Relaxed structures: P63/mmc Co(0001) on P63mc ZnO(0001)B

7 cells of Co(0001) on 4 of ZnO(0001)B, with [1-540] along [11-20]; the film is strained by −0.9% and −0.9% in the plane and +1.0% along its normal. The learned potential PET-MAD placed the film on the substrate, for up to three pairs of terminations. DFT then relaxed up to 6 Å on each side of the interface, with the rest of the substrate held and the rest of the film rigid, and the same atoms of each slab alone.

The interface (Co42O36Zn36), relaxed in r2SCAN+rVV10:
114
Lattice="6.4641 0 0 3.232 5.5981 0 0 0 48" pbc="T T F"
O 6.467 0.006 6.846
Zn 1.461 0.849 7.874
Zn 5.008 0.848 7.872
Zn 3.236 3.92 7.87
O 3.234 1.876 8.305
Zn 6.466 3.741 8.509
O 6.464 1.903 8.765
O 4.874 4.66 8.77
O 8.056 4.659 8.768
Zn 3.234 1.869 10.384
Zn 6.466 1.839 10.715
Zn 4.822 4.685 10.719
Zn 8.108 4.684 10.717
O 4.8 0.967 11.249
O 3.234 3.676 11.25
O 1.668 0.968 11.251
O 6.465 3.735 11.287
Zn 1.616 0.933 13.23
Zn 4.848 0.933 13.23
Zn 3.232 3.732 13.23
Zn 6.464 3.732 13.23
O 3.232 1.866 13.855
O 6.464 1.866 13.855
O 4.848 4.665 13.855
O 8.08 4.665 13.855
Zn 3.232 1.866 15.831
Zn 6.464 1.866 15.831
Zn 4.848 4.665 15.831
Zn 8.08 4.665 15.831
O 1.616 0.933 16.456
O 4.848 0.933 16.456
O 3.232 3.732 16.456
O 6.464 3.732 16.456
Zn 1.616 0.933 18.432
Zn 4.848 0.933 18.432
Zn 3.232 3.732 18.432
Zn 6.464 3.732 18.432
O 3.232 1.866 19.057
O 6.464 1.866 19.057
O 4.848 4.665 19.057
O 8.08 4.665 19.057
Zn 3.232 1.866 21.033
Zn 6.464 1.866 21.033
Zn 4.848 4.665 21.033
Zn 8.08 4.665 21.033
O 1.616 0.933 21.658
O 4.848 0.933 21.658
O 3.232 3.732 21.658
O 6.464 3.732 21.658
Zn 1.616 0.933 23.634
Zn 4.848 0.933 23.634
Zn 3.232 3.732 23.634
Zn 6.464 3.732 23.634
O 3.232 1.866 24.259
O 6.464 1.866 24.259
O 4.848 4.665 24.259
O 8.08 4.665 24.259
Zn 3.255 1.907 26.237
Zn 6.448 1.915 26.236
Zn 4.84 4.67 26.217
Zn 8.054 4.694 26.187
O 4.858 0.939 26.838
O 1.615 0.951 26.76
O 3.203 3.79 26.849
O 6.459 3.783 26.905
Zn 1.618 0.992 28.688
Zn 4.832 0.799 28.803
Zn 2.973 3.881 28.785
Zn 6.658 3.932 28.856
O 3.257 1.969 29.119
O 6.459 1.951 29.233
O 4.724 4.739 29.515
Co 7.534 5.226 31.016
Co 6.074 1.331 31.11
Co 3.684 2.038 31.07
Co 1.92 0.442 31.218
Co 7.893 2.883 31.176
Co 5.55 3.697 31.155
Co 3.316 4.513 31.167
Co 4.664 1.02 33.036
Co 0.506 0.232 33.105
Co 2.376 1.828 33.094
Co 6.518 2.612 33.097
Co 4.208 3.404 33.083
Co 8.365 4.229 33.099
Co 6.087 5.013 33.081
Co 1.892 0.508 35.147
Co 5.584 3.712 35.147
Co 6.043 1.31 35.154
Co 3.743 2.105 35.154
Co 7.893 2.906 35.16
Co 3.279 4.503 35.154
Co 7.436 5.31 35.159
Co 0.507 0.242 37.128
Co 4.663 1.041 37.128
Co 2.354 1.841 37.128
Co 6.51 2.641 37.128
Co 4.201 3.441 37.128
Co 8.356 4.24 37.128
Co 6.048 5.04 37.128
Co 1.892 0.508 39.15
Co 6.048 1.308 39.15
Co 3.739 2.108 39.15
Co 7.895 2.907 39.15
Co 5.586 3.707 39.15
Co 3.277 4.507 39.15
Co 7.433 5.307 39.15
Co 0.507 0.242 41.172
Co 4.663 1.041 41.172
Co 2.354 1.841 41.172
Co 6.51 2.641 41.172
Co 4.201 3.441 41.172
Co 8.356 4.24 41.172
Co 6.048 5.04 41.172

The strained slab of P63/mmc Co(0001) alone (Co42), relaxed in r2SCAN+rVV10:
42
Lattice="6.4641 0 0 3.232 5.5981 0 0 0 24" pbc="T T F"
Co 1.889 0.536 7.019
Co 6.045 1.335 7.019
Co 3.736 2.135 7.019
Co 7.892 2.935 7.019
Co 5.583 3.735 7.019
Co 3.275 4.534 7.019
Co 7.43 5.334 7.019
Co 0.508 0.265 8.955
Co 4.663 1.064 8.955
Co 2.355 1.864 8.955
Co 6.51 2.664 8.955
Co 4.202 3.463 8.955
Co 8.357 4.263 8.955
Co 6.048 5.063 8.955
Co 1.887 0.537 11.029
Co 6.042 1.337 11.029
Co 3.733 2.136 11.029
Co 7.889 2.936 11.029
Co 5.58 3.736 11.029
Co 3.272 4.536 11.029
Co 7.427 5.335 11.029
Co 0.504 0.268 13.011
Co 4.66 1.067 13.011
Co 2.351 1.867 13.011
Co 6.507 2.667 13.011
Co 4.198 3.467 13.011
Co 8.354 4.266 13.011
Co 6.045 5.066 13.011
Co 1.89 0.534 15.033
Co 6.045 1.334 15.033
Co 3.736 2.134 15.033
Co 7.892 2.933 15.033
Co 5.583 3.733 15.033
Co 3.275 4.533 15.033
Co 7.43 5.333 15.033
Co 0.504 0.268 17.055
Co 4.66 1.067 17.055
Co 2.351 1.867 17.055
Co 6.507 2.667 17.055
Co 4.198 3.467 17.055
Co 8.354 4.266 17.055
Co 6.045 5.066 17.055

The interface (Co42O36Zn36), relaxed in r2SCAN+rVV10:
114
Lattice="6.4641 0 0 3.232 5.5981 0 0 0 48" pbc="T T F"
Zn 3.262 1.895 7.054
Zn 6.437 1.898 7.059
Zn 4.85 4.635 7.059
O 1.617 0.942 7.313
O 4.85 0.963 7.326
O 3.241 3.739 7.326
O 6.46 3.741 7.33
Zn 4.848 0.887 9.261
Zn 3.189 3.76 9.264
Zn 6.507 3.761 9.267
Zn 1.617 0.937 9.398
O 3.239 1.874 9.94
O 6.459 1.873 9.94
O 4.848 4.663 9.941
O 8.081 4.67 9.979
Zn 3.232 1.866 11.915
Zn 6.464 1.866 11.915
Zn 4.848 4.665 11.915
Zn 8.08 4.665 11.915
O 1.616 0.933 12.541
O 4.848 0.933 12.541
O 3.232 3.732 12.541
O 6.464 3.732 12.541
Zn 1.616 0.933 14.516
Zn 4.848 0.933 14.516
Zn 3.232 3.732 14.516
Zn 6.464 3.732 14.516
O 3.232 1.866 15.142
O 6.464 1.866 15.142
O 4.848 4.665 15.142
O 8.08 4.665 15.142
Zn 3.232 1.866 17.117
Zn 6.464 1.866 17.117
Zn 4.848 4.665 17.117
Zn 8.08 4.665 17.117
O 1.616 0.933 17.742
O 4.848 0.933 17.742
O 3.232 3.732 17.742
O 6.464 3.732 17.742
Zn 1.616 0.933 19.718
Zn 4.848 0.933 19.718
Zn 3.232 3.732 19.718
Zn 6.464 3.732 19.718
O 3.232 1.866 20.343
O 6.464 1.866 20.343
O 4.848 4.665 20.343
O 8.08 4.665 20.343
Zn 3.232 1.866 22.319
Zn 6.464 1.866 22.319
Zn 4.848 4.665 22.319
Zn 8.08 4.665 22.319
O 1.616 0.933 22.944
O 4.848 0.933 22.944
O 3.232 3.732 22.944
O 6.464 3.732 22.944
Zn 1.653 0.942 24.923
Zn 4.821 0.948 24.923
Zn 3.232 3.69 24.923
Zn 6.469 3.725 24.852
O 6.471 1.879 25.485
O 4.868 4.646 25.483
O 8.065 4.652 25.486
O 3.236 1.86 25.647
Zn 6.483 1.968 27.411
Zn 4.956 4.58 27.408
Zn 7.98 4.605 27.412
Zn 3.239 1.853 27.714
O 1.546 0.859 28.024
O 4.944 0.882 28.032
O 3.231 3.815 28.023
O 6.474 3.716 28.331
Zn 3.247 5.579 29.098
Co 6.489 3.696 30.265
Co 2.755 0.494 30.896
Co 4.661 2.054 30.885
Co 2.356 2.926 30.894
Co 6.965 1.354 31.027
Co 4.22 4.452 31.019
Co 8.281 5.273 31.027
Co 3.266 1.819 32.844
Co 7.426 2.675 32.844
Co 5.155 3.388 32.831
Co 6.907 4.995 32.841
Co 1.417 0.236 32.913
Co 5.558 1.013 32.917
Co 2.818 4.212 32.916
Co 2.807 0.496 34.917
Co 6.95 1.296 34.917
Co 4.635 2.102 34.917
Co 2.33 2.881 34.919
Co 6.488 3.692 34.95
Co 4.185 4.491 34.917
Co 8.333 5.288 34.918
Co 1.413 0.225 36.904
Co 5.568 1.025 36.904
Co 3.259 1.825 36.904
Co 7.415 2.624 36.904
Co 5.106 3.424 36.904
Co 2.798 4.224 36.904
Co 6.953 5.023 36.904
Co 2.798 0.492 38.926
Co 6.953 1.291 38.926
Co 4.645 2.091 38.926
Co 2.336 2.891 38.926
Co 6.492 3.691 38.926
Co 4.183 4.49 38.926
Co 8.338 5.29 38.926
Co 1.413 0.225 40.948
Co 5.568 1.025 40.948
Co 3.259 1.825 40.948
Co 7.415 2.624 40.948
Co 5.106 3.424 40.948
Co 2.798 4.224 40.948
Co 6.953 5.023 40.948
